Relaxed surfaces of In3TlO8FH5 (Cm)

Miller indices refer to the conventional cell with roughly a = 24.3 Å, b = 3.3 Å, c = 4.6 Å, beta = 101.0°. A slab's termination, or an adsorbate's site, needn't be the most stable one. Unless it was free, the lattice is the bulk crystal's, which may come from another functional.

A (010) slab (7 F, 35 H, 21 In, 56 O and 7 Tl atoms), relaxed in r2SCAN+rVV10:
126
Lattice="4.6791 0 0 -0.0529 23.6355 0 0 0 24.2743" pbc="T T F"
F 4.531 21.703 6.666
O 1.126 1.776 6.842
H 0.368 2.485 6.819
O 3.877 3.491 6.99
H 4.476 16.907 7.041
H 4.423 8.165 7.132
O 1.039 12.69 7.131
O 1.218 18.001 7.064
O 0.987 7.011 7.181
O 3.536 8.607 7.19
H 3.604 9.681 7.215
H 4.288 11.545 7.176
Tl 0.03 14.404 7.246
O 3.707 16.293 7.168
O 3.466 11.038 7.318
In 0.205 0.089 7.421
In 4.61 5.359 7.387
In 0.312 19.711 7.368
Tl 2.593 2.776 8.583
In 2.225 7.852 8.659
In 2.302 17.127 8.729
O 3.465 0.59 8.785
F 1.323 9.781 8.787
In 2.194 11.774 8.755
O 3.528 19.175 8.788
O 3.272 5.938 8.911
O 3.302 13.743 8.932
H 2.524 14.399 8.934
O 1.307 15.331 8.865
H 2.728 19.8 8.866
O 1.41 20.51 8.934
H 2.207 23.461 8.939
O 1.223 4.544 8.971
H 2.062 5.182 8.975
H 1.447 21.529 8.982
O 1.293 22.973 8.962
O 1.136 1.893 10.351
H 0.355 2.552 10.362
O 3.688 3.326 10.441
O 3.41 8.481 10.413
H 3.505 9.487 10.408
O 1.186 17.95 10.44
F 3.861 21.662 10.37
In 4.664 0.067 10.543
In 4.491 5.338 10.534
O 0.953 7.208 10.493
H 0.15 7.837 10.456
O 3.403 11.058 10.485
H 4.314 11.452 10.473
O 1.035 12.388 10.471
Tl 0.13 14.36 10.494
O 3.573 16.551 10.457
H 4.445 17.036 10.452
In 0.142 19.731 10.535
O 3.419 0.608 12.137
Tl 2.456 2.681 12.137
O 1.139 4.597 12.137
H 1.986 5.196 12.137
O 3.255 5.967 12.137
In 2.29 7.907 12.137
F 1.294 9.776 12.137
In 2.226 11.734 12.137
O 3.342 13.724 12.137
H 2.573 14.376 12.137
O 1.274 15.302 12.137
In 2.269 17.151 12.137
O 3.478 19.154 12.137
H 2.68 19.786 12.137
O 1.322 20.487 12.137
H 1.353 21.502 12.137
O 1.175 22.992 12.137
H 2.09 23.443 12.137
In 4.664 0.067 13.731
In 4.491 5.338 13.74
In 0.142 19.731 13.739
O 3.688 3.326 13.833
O 0.953 7.208 13.782
H 0.15 7.837 13.818
O 3.403 11.058 13.79
H 4.314 11.452 13.802
O 1.035 12.388 13.804
Tl 0.13 14.36 13.78
O 3.573 16.551 13.817
H 4.445 17.036 13.823
O 1.186 17.95 13.835
O 1.136 1.893 13.923
H 0.355 2.552 13.912
O 3.41 8.481 13.862
H 3.505 9.487 13.866
F 3.861 21.662 13.904
O 1.223 4.544 15.304
H 2.062 5.182 15.299
O 3.302 13.743 15.342
H 2.524 14.399 15.34
O 1.41 20.51 15.34
H 1.447 21.529 15.293
O 1.293 22.973 15.313
H 2.207 23.461 15.335
O 3.272 5.938 15.363
O 1.307 15.331 15.409
H 2.728 19.8 15.408
O 3.465 0.59 15.489
F 1.323 9.781 15.487
In 2.194 11.774 15.519
In 2.302 17.127 15.545
O 3.528 19.175 15.486
In 2.225 7.852 15.615
Tl 2.593 2.776 15.691
In 0.205 0.089 16.853
In 4.61 5.359 16.887
In 0.312 19.711 16.907
O 3.466 11.038 16.956
Tl 0.03 14.404 17.028
O 0.987 7.011 17.094
H 4.423 8.165 17.143
O 3.536 8.607 17.084
H 3.604 9.681 17.059
H 4.288 11.545 17.098
O 1.039 12.69 17.144
O 3.707 16.293 17.106
H 4.476 16.907 17.233
O 1.218 18.001 17.21
O 3.877 3.491 17.284
O 1.126 1.776 17.432
H 0.368 2.485 17.456
F 4.531 21.703 17.609

A (010) slab (11 F, 55 H, 33 In, 88 O and 11 Tl atoms), relaxed in r2SCAN+rVV10 with the first 54 atoms held:
198
Lattice="4.6791 0 0 -0.0529 23.6355 0 0 0 30.8572" pbc="T T F"
O 1.081 1.928 13.783
H 0.299 2.567 13.783
O 3.678 3.425 13.783
In 4.59 5.346 13.783
O 1.123 7.266 13.783
H 0.341 7.901 13.783
O 3.623 8.589 13.783
H 3.683 9.591 13.783
O 3.514 11.14 13.783
H 4.416 11.567 13.783
O 1.089 12.431 13.783
Tl 0.145 14.42 13.783
O 3.538 16.475 13.783
H 4.377 17.022 13.783
O 1.072 17.868 13.783
In 0.085 19.728 13.783
F 3.782 21.615 13.783
In 4.595 23.618 13.783
O 3.455 0.613 15.429
Tl 2.511 2.602 15.429
O 1.225 4.657 15.429
H 2.064 5.204 15.429
O 3.438 6.051 15.429
In 2.451 7.91 15.429
F 1.469 9.797 15.429
In 2.281 11.801 15.429
O 3.394 13.746 15.429
H 2.612 14.384 15.429
O 1.312 15.243 15.429
In 2.224 17.164 15.429
O 3.436 19.084 15.429
H 2.654 19.719 15.429
O 1.257 20.407 15.429
H 1.317 21.409 15.429
O 1.148 22.957 15.429
H 2.05 23.385 15.429
O 1.081 1.928 17.074
H 0.299 2.567 17.074
O 3.678 3.425 17.074
In 4.59 5.346 17.074
O 1.123 7.266 17.074
H 0.341 7.901 17.074
O 3.623 8.589 17.074
H 3.683 9.591 17.074
O 3.514 11.14 17.074
H 4.416 11.567 17.074
O 1.089 12.431 17.074
Tl 0.145 14.42 17.074
O 3.538 16.475 17.074
H 4.377 17.022 17.074
O 1.072 17.868 17.074
In 0.085 19.728 17.074
F 3.782 21.615 17.074
In 4.595 23.618 17.074
F 4.582 21.717 6.682
O 1.2 1.772 6.841
H 0.448 2.484 6.811
O 3.958 3.506 6.988
H 4.494 16.916 7.011
O 1.232 18.015 7.044
H 4.504 8.178 7.095
O 3.614 8.615 7.141
O 1.073 12.702 7.104
O 3.73 16.297 7.141
O 1.066 7.02 7.165
H 3.671 9.686 7.18
H 4.326 11.565 7.154
Tl 0.059 14.414 7.22
O 3.513 11.045 7.308
In 0.016 5.367 7.398
In 0.335 19.724 7.387
In 0.27 0.098 7.451
Tl 2.661 2.78 8.564
In 2.316 7.865 8.624
In 2.228 11.787 8.726
In 2.315 17.137 8.7
O 3.519 0.602 8.798
F 1.39 9.782 8.779
O 1.338 15.329 8.839
O 3.539 19.175 8.786
O 3.365 5.964 8.924
O 3.331 13.752 8.914
H 2.549 14.408 8.912
H 2.736 19.799 8.874
O 1.313 4.567 8.981
H 2.155 5.199 8.987
O 1.425 20.504 8.963
H 1.479 21.521 9.013
O 1.348 22.97 8.992
H 2.257 23.459 8.971
O 1.183 1.9 10.3
H 0.402 2.562 10.317
O 3.762 3.361 10.419
H 0.265 7.871 10.43
O 3.52 8.523 10.358
H 3.596 9.531 10.357
O 1.071 12.401 10.446
O 3.577 16.544 10.429
H 4.444 17.042 10.42
O 1.173 17.942 10.402
F 3.885 21.667 10.354
In 4.586 5.362 10.55
O 1.061 7.237 10.482
O 3.454 11.089 10.471
H 4.364 11.494 10.45
Tl 0.148 14.376 10.47
In 0.032 0.066 10.576
In 0.135 19.729 10.558
O 3.447 0.617 12.138
Tl 2.502 2.671 12.067
In 2.431 7.943 12.081
In 2.276 11.778 12.105
O 3.381 13.741 12.148
H 2.602 14.388 12.136
O 1.305 15.278 12.108
In 2.248 17.154 12.094
O 3.453 19.116 12.128
H 2.657 19.753 12.145
O 1.235 4.642 12.16
H 2.081 5.226 12.17
O 3.383 6.026 12.165
F 1.408 9.796 12.17
O 1.303 20.448 12.172
H 1.358 21.461 12.178
O 1.195 22.97 12.168
H 2.103 23.424 12.172
O 3.447 0.617 18.72
O 1.235 4.642 18.697
H 2.081 5.226 18.687
O 3.383 6.026 18.692
F 1.408 9.796 18.687
O 3.381 13.741 18.709
H 2.602 14.388 18.721
O 1.305 15.278 18.75
O 3.453 19.116 18.73
H 2.657 19.753 18.712
O 1.303 20.448 18.685
H 1.358 21.461 18.679
O 1.195 22.97 18.689
H 2.103 23.424 18.685
Tl 2.502 2.671 18.79
In 2.431 7.943 18.776
In 2.276 11.778 18.752
In 2.248 17.154 18.763
In 0.032 0.066 20.281
In 4.586 5.362 20.307
In 0.135 19.729 20.299
O 3.762 3.361 20.438
O 1.061 7.237 20.375
H 0.265 7.871 20.427
O 3.454 11.089 20.386
H 4.364 11.494 20.407
O 1.071 12.401 20.411
Tl 0.148 14.376 20.387
O 3.577 16.544 20.428
H 4.444 17.042 20.437
H 0.402 2.562 20.54
O 3.52 8.523 20.499
H 3.596 9.531 20.5
O 1.173 17.942 20.456
F 3.885 21.667 20.503
O 1.183 1.9 20.557
H 1.479 21.521 21.844
O 1.313 4.567 21.876
H 2.155 5.199 21.87
O 3.365 5.964 21.934
O 3.331 13.752 21.944
H 2.549 14.408 21.945
O 1.425 20.504 21.894
O 1.348 22.97 21.865
H 2.257 23.459 21.886
O 1.338 15.329 22.018
H 2.736 19.799 21.983
O 3.519 0.602 22.059
F 1.39 9.782 22.079
In 2.228 11.787 22.131
O 3.539 19.175 22.071
In 2.316 7.865 22.234
In 2.315 17.137 22.157
Tl 2.661 2.78 22.293
In 0.27 0.098 23.406
In 0.016 5.367 23.459
O 3.513 11.045 23.549
In 0.335 19.724 23.471
Tl 0.059 14.414 23.637
O 1.066 7.02 23.692
O 3.614 8.615 23.716
H 3.671 9.686 23.677
H 4.326 11.565 23.703
O 3.73 16.297 23.716
H 4.504 8.178 23.762
O 1.073 12.702 23.753
H 4.494 16.916 23.846
O 1.232 18.015 23.814
O 3.958 3.506 23.869
O 1.2 1.772 24.017
H 0.448 2.484 24.047
F 4.582 21.717 24.176
